Relaxed structures: Im-3m Na(100) on P42/mnm CrO2(100)

3 cells of Na(100) on 4 of CrO2(100), with [01-1] along [001]; the film is strained by −0.7% and −1.5% in the plane and +2.0% along its normal. The learned potential PET-MAD placed the film on the substrate, for up to three pairs of terminations. DFT then relaxed up to 6 Å on each side of the interface, with the rest of the substrate held and the rest of the film rigid, and the same atoms of each slab alone.

The strained slab of Im-3m Na(100) alone (Na18), relaxed in r2SCAN+rVV10:
18
Lattice="-5.8283 0 0 -2.9141 -8.8125 0 0 0 24" pbc="T T F"
Na -2.911 -1.743 6.649
Na -2.91 -7.62 6.656
Na -5.826 -4.693 6.652
Na -2.916 -4.679 8.849
Na -5.829 -7.629 8.856
Na -5.827 -1.749 8.854
Na -2.918 -7.621 10.959
Na -5.834 -4.687 10.957
Na -2.915 -1.749 10.963
Na -5.829 -7.621 13.081
Na -2.915 -4.684 13.081
Na -5.829 -1.746 13.081
Na -2.923 -7.632 15.2
Na -5.837 -4.694 15.2
Na -2.923 -1.757 15.2
Na -5.836 -7.629 17.351
Na -2.922 -4.691 17.351
Na -5.836 -1.754 17.351
